Relaxed structures: I4/mmm TiAl3(101) on F-43m ZnTe(110)

6 cells of TiAl3(101) on 4 of ZnTe(110), with [010] along [1-1-2]; the film is strained by +1.4% and −3.6% in the plane and +1.0% along its normal. The learned potential PET-MAD placed the film on the substrate, for up to three pairs of terminations. DFT then relaxed up to 6 Å on each side of the interface, with the rest of the substrate held and the rest of the film rigid, and the same atoms of each slab alone.

The interface (72 Al, 36 Te, 24 Ti and 36 Zn atoms), relaxed in r2SCAN+rVV10:
168
Lattice="4.303 6.0853 0 -12.909 6.0853 0 0 0 46.08" pbc="T T F"
Te -6.458 4.4 7.079
Te -2.155 4.4 7.079
Te 2.148 4.4 7.079
Te -6.458 10.485 7.079
Zn -8.611 5.62 7.807
Zn -4.308 5.62 7.807
Zn -0.005 5.62 7.807
Zn -8.611 11.705 7.807
Zn -6.456 3.059 9.34
Zn -2.153 3.059 9.34
Zn 2.15 3.059 9.34
Zn -6.456 9.144 9.34
Te -0.003 1.528 9.445
Te -8.609 7.613 9.445
Te -4.306 7.614 9.445
Te -0.003 7.614 9.445
Te -6.454 4.547 11.548
Te -2.151 4.547 11.548
Te 2.152 4.547 11.548
Te -6.454 10.633 11.548
Zn -8.605 6.075 11.592
Zn -4.302 6.075 11.592
Zn 0.001 6.075 11.592
Zn -8.605 12.16 11.592
Te 0 1.521 13.714
Zn -6.454 3.043 13.714
Zn -2.151 3.043 13.714
Zn 2.152 3.043 13.714
Te -8.606 7.607 13.714
Te -4.303 7.607 13.714
Te 0 7.607 13.714
Zn -6.455 9.128 13.714
Zn 0 0 15.866
Te -6.455 4.564 15.866
Te -2.152 4.564 15.866
Te 2.151 4.564 15.866
Zn -8.606 6.085 15.866
Zn -4.303 6.085 15.866
Zn 0 6.085 15.866
Te -6.455 10.649 15.866
Te 0 1.521 18.017
Zn -6.454 3.043 18.017
Zn -2.151 3.043 18.017
Zn 2.152 3.043 18.017
Te -8.606 7.607 18.017
Te -4.303 7.607 18.017
Te 0 7.607 18.017
Zn -6.455 9.128 18.017
Te -6.44 4.669 20.036
Zn -4.215 6.011 20.079
Zn -0.042 0.041 20.21
Te -2.089 4.531 20.185
Te 2.157 4.537 20.206
Zn -8.654 6.12 20.19
Zn 0.039 6.09 20.196
Te -6.505 10.681 20.153
Zn -6.273 3.016 21.995
Te -4.25 7.756 22.004
Zn -6.591 8.997 22.132
Zn -2.156 2.979 22.3
Zn -10.816 9.033 22.307
Te -8.68 7.467 22.424
Te -0.034 1.419 22.468
Te 0.033 7.519 22.464
Te -6.056 4.663 24.114
Zn -3.385 7.364 24.376
Te -2.591 4.675 24.524
Te 1.647 4.293 24.68
Te -6.293 9.626 24.73
Zn -8.052 6.283 24.98
Zn 0.049 0.871 25.173
Zn -0.637 7.867 25.162
Al -2.236 2.385 26.052
Al -0.32 5.371 26.071
Al -5.327 6.617 26.06
Al -10.178 7.519 26.088
Al -3.099 9.465 26.053
Al -8.262 10.563 26.119
Ti -4.568 3.965 26.685
Ti -2.587 6.847 26.742
Ti 2.523 5.904 26.849
Ti 0.457 2.892 26.895
Ti -9.672 4.916 26.909
Ti -7.497 8.035 26.933
Al -6.954 5.387 27.748
Al 0.272 7.43 27.671
Al -1.891 4.303 27.84
Al -11.897 6.412 27.798
Al -4.788 8.455 27.85
Al -9.784 9.41 27.856
Al 0.827 4.833 28.638
Al -4.213 5.809 28.608
Al -1.992 8.875 28.554
Al -1.291 1.762 28.655
Al -9.191 6.847 28.693
Al -7.067 9.928 28.69
Al -3.661 3.251 29.518
Al 3.547 5.301 29.548
Al -1.482 6.317 29.505
Al -6.509 7.311 29.547
Al 1.386 2.248 29.572
Al -8.64 4.292 29.561
Ti -0.906 3.74 30.414
Ti -5.931 4.743 30.41
Ti 1.234 6.784 30.396
Ti -3.765 7.794 30.384
Ti -8.796 8.813 30.435
Ti -10.944 5.772 30.453
Al -0.347 1.171 31.308
Al 1.816 4.224 31.299
Al -3.212 5.231 31.277
Al -8.225 6.247 31.316
Al -1.065 8.271 31.283
Al -6.074 9.282 31.308
Al -2.656 2.661 32.179
Al -7.676 3.675 32.179
Al -0.504 5.704 32.179
Al -5.524 6.718 32.179
Al -10.545 7.732 32.179
Al -8.393 10.775 32.179
Al 0.066 3.117 33.064
Al -4.954 4.131 33.064
Al -9.974 5.146 33.064
Al 2.218 6.16 33.064
Al -2.803 7.174 33.064
Al -7.823 8.188 33.064
Ti -2.232 4.601 33.942
Ti -7.253 5.615 33.942
Ti -12.273 6.629 33.942
Ti -0.081 7.643 33.942
Ti -5.101 8.658 33.942
Ti -10.121 9.672 33.942
Al -1.663 2.037 34.812
Al 0.489 5.079 34.812
Al -4.532 6.093 34.812
Al -9.552 7.108 34.812
Al -2.38 9.136 34.812
Al -7.4 10.15 34.812
Al 1.044 2.501 35.681
Al -3.976 3.515 35.681
Al -8.996 4.529 35.681
Al 3.196 5.544 35.681
Al -1.824 6.558 35.681
Al -6.845 7.572 35.681
Al -1.261 3.982 36.548
Al -6.282 4.996 36.548
Al -11.302 6.01 36.548
Al 0.89 7.024 36.548
Al -4.13 8.038 36.548
Al -9.15 9.053 36.548
Ti -0.689 1.401 37.452
Ti 1.462 4.444 37.452
Ti -3.558 5.458 37.452
Ti -8.578 6.473 37.452
Ti -1.406 8.501 37.452
Ti -6.426 9.515 37.452
Al -3.054 2.955 38.326
Al -8.074 3.969 38.326
Al -0.902 5.998 38.326
Al -5.922 7.012 38.326
Al -10.943 8.026 38.326
Al -8.791 11.069 38.326
Al -0.541 3.516 39.066
Al -5.562 4.53 39.066
Al -10.582 5.545 39.066
Al 1.61 6.559 39.066
Al -3.41 7.573 39.066
Al -8.43 8.587 39.066

The strained slab of I4/mmm TiAl3(101) alone (72 Al and 24 Ti atoms), relaxed in r2SCAN+rVV10:
96
Lattice="4.303 6.0853 0 -12.909 6.0853 0 0 0 26.88" pbc="T T F"
Al -2.231 2.38 6.892
Al -0.081 5.422 6.892
Al -5.1 6.437 6.892
Al -10.12 7.451 6.892
Al -2.949 9.479 6.893
Al -7.969 10.494 6.892
Ti 0.396 2.865 7.691
Ti -4.625 3.879 7.691
Ti -9.645 4.893 7.691
Ti 2.547 5.907 7.691
Ti -2.473 6.922 7.691
Ti -7.493 7.936 7.691
Al -1.884 4.368 8.575
Al -6.904 5.382 8.574
Al -11.924 6.397 8.575
Al 0.268 7.411 8.574
Al -4.752 8.425 8.575
Al -9.772 9.439 8.575
Al -1.323 1.781 9.477
Al 0.828 4.823 9.477
Al -4.192 5.838 9.477
Al -9.212 6.852 9.477
Al -2.04 8.88 9.477
Al -7.061 9.895 9.477
Al 1.39 2.248 10.368
Al -3.63 3.262 10.368
Al -8.65 4.277 10.368
Al 3.542 5.291 10.368
Al -1.478 6.305 10.368
Al -6.499 7.319 10.368
Ti -0.906 3.733 11.27
Ti -5.926 4.747 11.27
Ti -10.946 5.762 11.27
Ti 1.246 6.776 11.27
Ti -3.774 7.79 11.27
Ti -8.795 8.804 11.27
Al -0.334 1.166 12.143
Al 1.817 4.208 12.143
Al -3.203 5.223 12.143
Al -8.223 6.237 12.143
Al -1.051 8.265 12.143
Al -6.071 9.28 12.143
Al -2.652 2.656 13.032
Al -7.673 3.67 13.032
Al -0.501 5.699 13.032
Al -5.521 6.713 13.032
Al -10.541 7.727 13.032
Al -8.39 10.77 13.032
Al 0.07 3.112 13.917
Al -4.951 4.126 13.917
Al -9.971 5.14 13.917
Al 2.221 6.155 13.917
Al -2.799 7.169 13.917
Al -7.819 8.183 13.917
Ti -2.229 4.596 14.795
Ti -7.249 5.61 14.795
Ti -12.269 6.624 14.795
Ti -0.077 7.638 14.795
Ti -5.098 8.652 14.795
Ti -10.118 9.667 14.795
Al -1.659 2.031 15.665
Al 0.492 5.074 15.665
Al -4.528 6.088 15.665
Al -9.548 7.103 15.665
Al -2.377 9.131 15.665
Al -7.397 10.145 15.665
Al 1.048 2.496 16.535
Al -3.973 3.51 16.535
Al -8.993 4.524 16.535
Al 3.199 5.539 16.535
Al -1.821 6.553 16.535
Al -6.841 7.567 16.535
Al -1.258 3.976 17.401
Al -6.278 4.991 17.401
Al -11.298 6.005 17.401
Al 0.894 7.019 17.401
Al -4.127 8.033 17.401
Al -9.147 9.048 17.401
Ti -0.686 1.396 18.305
Ti 1.466 4.439 18.305
Ti -3.554 5.453 18.305
Ti -8.575 6.467 18.305
Ti -1.403 8.496 18.305
Ti -6.423 9.51 18.305
Al -3.05 2.95 19.179
Al -8.071 3.964 19.179
Al -0.899 5.992 19.179
Al -5.919 7.007 19.179
Al -10.939 8.021 19.179
Al -8.788 11.064 19.179
Al -0.538 3.511 19.919
Al -5.558 4.525 19.919
Al -10.578 5.539 19.919
Al 1.614 6.554 19.919
Al -3.407 7.568 19.919
Al -8.427 8.582 19.919

The interface (72 Al, 36 Te, 24 Ti and 36 Zn atoms), relaxed in r2SCAN+rVV10:
168
Lattice="4.303 6.0853 0 -12.909 6.0853 0 0 0 46.08" pbc="T T F"
Te -6.458 4.4 7.031
Te -2.155 4.4 7.031
Te 2.148 4.4 7.031
Te -6.458 10.485 7.031
Zn -8.611 5.62 7.759
Zn -4.308 5.62 7.759
Zn -0.005 5.62 7.759
Zn -8.611 11.705 7.759
Zn -6.456 3.059 9.291
Zn -2.153 3.059 9.291
Zn 2.15 3.059 9.291
Zn -6.456 9.144 9.291
Te -0.003 1.528 9.396
Te -8.609 7.613 9.396
Te -4.306 7.614 9.396
Te -0.003 7.614 9.396
Te -6.454 4.547 11.5
Te -2.151 4.547 11.5
Te 2.152 4.547 11.5
Zn -8.605 6.075 11.543
Zn -4.302 6.075 11.543
Zn 0.001 6.075 11.543
Te -6.454 10.633 11.5
Zn -8.605 12.16 11.543
Te 0 1.521 13.666
Zn -6.454 3.043 13.666
Zn -2.151 3.043 13.666
Zn 2.152 3.043 13.666
Te -8.606 7.607 13.666
Te -4.303 7.607 13.666
Te 0 7.607 13.666
Zn -6.455 9.128 13.666
Zn 0 0 15.817
Te -6.455 4.564 15.817
Te -2.152 4.564 15.817
Te 2.151 4.564 15.817
Zn -8.606 6.085 15.817
Zn -4.303 6.085 15.817
Zn 0 6.085 15.817
Te -6.455 10.649 15.817
Te 0 1.521 17.969
Zn -6.454 3.043 17.969
Zn -2.151 3.043 17.969
Zn 2.152 3.043 17.969
Te -8.606 7.607 17.969
Te -4.303 7.607 17.969
Te 0 7.607 17.969
Zn -6.455 9.128 17.969
Te -6.415 4.617 19.999
Zn -8.624 6.018 20.043
Te -6.502 10.685 19.994
Zn -4.229 6.103 20.134
Zn -0.024 0.085 20.228
Te -2.117 4.532 20.194
Te 2.141 4.604 20.175
Zn -0.011 6.122 20.197
Zn -6.376 8.826 21.819
Zn -2.176 9.051 21.985
Te -8.632 7.561 22.126
Zn -10.788 9.017 22.193
Te -4.226 7.5 22.332
Zn -2.195 3.033 22.38
Te -0.038 1.503 22.534
Te -0.027 7.61 22.486
Te -6.495 10.584 23.741
Te -6.447 4.789 23.953
Zn -8.645 6.121 24.379
Te -2.502 4.834 24.841
Te 2.341 3.979 24.874
Zn 0.214 0.837 25.243
Zn -0.25 7.701 25.21
Zn -5.23 8.803 25.225
Al -4.875 6.194 25.896
Al -1.917 2.188 26.006
Al 0.19 5.26 26.043
Al -2.547 9.254 26.027
Al -9.965 7.285 26.085
Al -7.661 10.418 26.094
Al -7.324 7.767 26.862
Al 0.609 2.743 26.971
Al -4.327 3.755 26.986
Al -9.325 4.834 26.986
Al 2.849 5.843 26.986
Al -2.202 6.812 26.956
Ti -4.515 8.298 27.638
Ti 0.483 7.314 27.709
Ti -1.639 4.25 27.771
Ti -6.65 5.249 27.819
Ti -11.725 6.309 27.804
Ti -9.534 9.343 27.752
Al -1.09 1.702 28.715
Al 1.078 4.734 28.671
Al -3.928 5.742 28.671
Al -8.957 6.776 28.695
Al -1.793 8.777 28.722
Al -6.806 9.781 28.662
Al -6.214 7.224 29.533
Al -3.349 3.156 29.563
Al -8.393 4.15 29.552
Al -1.198 6.196 29.553
Al -11.222 8.233 29.572
Al -9.105 11.259 29.566
Al -0.654 3.634 30.444
Al -5.665 4.638 30.439
Al -10.687 5.637 30.438
Al 1.494 6.664 30.455
Al -3.523 7.673 30.454
Al -8.533 8.697 30.45
Ti -0.078 1.053 31.324
Ti 2.072 4.1 31.332
Ti -2.938 5.117 31.328
Ti -7.953 6.121 31.311
Ti -0.8 8.149 31.338
Ti -5.819 9.163 31.338
Al -2.38 2.55 32.213
Al -7.4 3.565 32.213
Al -0.229 5.593 32.213
Al -5.249 6.607 32.213
Al -10.269 7.622 32.213
Al -8.118 10.664 32.213
Al 0.335 3.007 33.095
Al -4.685 4.022 33.095
Al -9.706 5.036 33.095
Al 2.486 6.05 33.095
Al -2.534 7.064 33.095
Al -7.554 8.079 33.095
Al -1.963 4.478 33.98
Al -6.984 5.492 33.98
Al -12.004 6.506 33.98
Al 0.188 7.52 33.98
Al -4.832 8.535 33.98
Al -9.852 9.549 33.98
Ti -1.398 1.912 34.844
Ti 0.754 4.955 34.844
Ti -4.266 5.969 34.844
Ti -9.286 6.984 34.844
Ti -2.115 9.012 34.844
Ti -7.135 10.026 34.844
Al 1.329 2.389 35.729
Al -3.691 3.403 35.729
Al -8.712 4.417 35.729
Al 3.48 5.431 35.729
Al -1.54 6.446 35.729
Al -6.56 7.46 35.729
Al -0.971 3.859 36.597
Al -5.991 4.873 36.597
Al -11.011 5.888 36.597
Al 1.18 6.902 36.597
Al -3.84 7.916 36.597
Al -8.86 8.93 36.597
Al -0.399 1.267 37.516
Al 1.753 4.31 37.516
Al -3.268 5.324 37.516
Al -8.288 6.338 37.516
Al -1.116 8.367 37.516
Al -6.136 9.381 37.516
Ti -2.704 2.774 38.371
Ti -7.724 3.788 38.371
Ti -0.552 5.816 38.371
Ti -5.572 6.831 38.371
Ti -10.592 7.845 38.371
Ti -8.441 10.887 38.371
Al -0.061 3.264 39.179
Al -5.082 4.279 39.179
Al -10.102 5.293 39.179
Al 2.09 6.307 39.179
Al -2.93 7.321 39.179
Al -7.95 8.336 39.179

The strained slab of I4/mmm TiAl3(101) alone (72 Al and 24 Ti atoms), relaxed in r2SCAN+rVV10:
96
Lattice="4.303 6.0853 0 -12.909 6.0853 0 0 0 26.88" pbc="T T F"
Al -1.753 2.094 6.929
Al 0.399 5.137 6.929
Al -4.621 6.151 6.929
Al -9.641 7.165 6.929
Al -2.47 9.194 6.929
Al -7.49 10.208 6.929
Al 0.752 2.666 7.65
Al -4.268 3.681 7.65
Al -9.289 4.695 7.65
Al 2.903 5.709 7.65
Al -2.117 6.723 7.65
Al -7.137 7.738 7.65
Ti -1.612 4.213 8.524
Ti -6.632 5.227 8.524
Ti -11.652 6.242 8.524
Ti 0.54 7.256 8.524
Ti -4.481 8.27 8.524
Ti -9.501 9.284 8.524
Al -1.043 1.639 9.45
Al 1.109 4.682 9.45
Al -3.911 5.696 9.45
Al -8.931 6.71 9.45
Al -1.76 8.739 9.45
Al -6.78 9.753 9.45
Al -3.341 3.116 10.306
Al -8.362 4.13 10.306
Al -1.19 6.158 10.306
Al -6.21 7.172 10.306
Al -11.23 8.187 10.306
Al -9.079 11.229 10.306
Al -0.648 3.591 11.189
Al -5.668 4.606 11.19
Al -10.688 5.62 11.189
Al 1.504 6.634 11.19
Al -3.516 7.648 11.189
Al -8.537 8.662 11.189
Ti -0.077 1.022 12.071
Ti 2.075 4.065 12.071
Ti -2.946 5.079 12.071
Ti -7.966 6.094 12.071
Ti -0.794 8.122 12.071
Ti -5.814 9.136 12.071
Al -2.375 2.518 12.955
Al -7.396 3.532 12.955
Al -0.224 5.561 12.955
Al -5.244 6.575 12.955
Al -10.264 7.589 12.955
Al -8.113 10.632 12.955
Al 0.34 2.975 13.837
Al -4.681 3.989 13.837
Al -9.701 5.004 13.837
Al 2.491 6.018 13.837
Al -2.529 7.032 13.837
Al -7.549 8.046 13.837
Al -1.959 4.445 14.722
Al -6.979 5.46 14.722
Al -11.999 6.474 14.722
Al 0.193 7.488 14.722
Al -4.827 8.502 14.722
Al -9.847 9.517 14.722
Ti -1.393 1.88 15.586
Ti 0.759 4.923 15.586
Ti -4.261 5.937 15.586
Ti -9.282 6.951 15.586
Ti -2.11 8.98 15.586
Ti -7.13 9.994 15.586
Al 1.333 2.356 16.471
Al -3.687 3.371 16.471
Al -8.707 4.385 16.471
Al 3.485 5.399 16.471
Al -1.535 6.413 16.471
Al -6.555 7.428 16.471
Al -0.966 3.827 17.339
Al -5.987 4.841 17.339
Al -11.007 5.855 17.339
Al 1.185 6.869 17.339
Al -3.835 7.884 17.339
Al -8.855 8.898 17.339
Al -0.394 1.235 18.258
Al 1.757 4.278 18.258
Al -3.263 5.292 18.258
Al -8.283 6.306 18.258
Al -1.111 8.335 18.258
Al -6.131 9.349 18.258
Ti -2.699 2.741 19.113
Ti -7.719 3.756 19.113
Ti -0.547 5.784 19.113
Ti -5.568 6.798 19.113
Ti -10.588 7.812 19.113
Ti -8.436 10.855 19.113
Al -0.057 3.232 19.921
Al -5.077 4.247 19.921
Al -10.097 5.261 19.921
Al 2.095 6.275 19.921
Al -2.925 7.289 19.921
Al -7.945 8.303 19.921
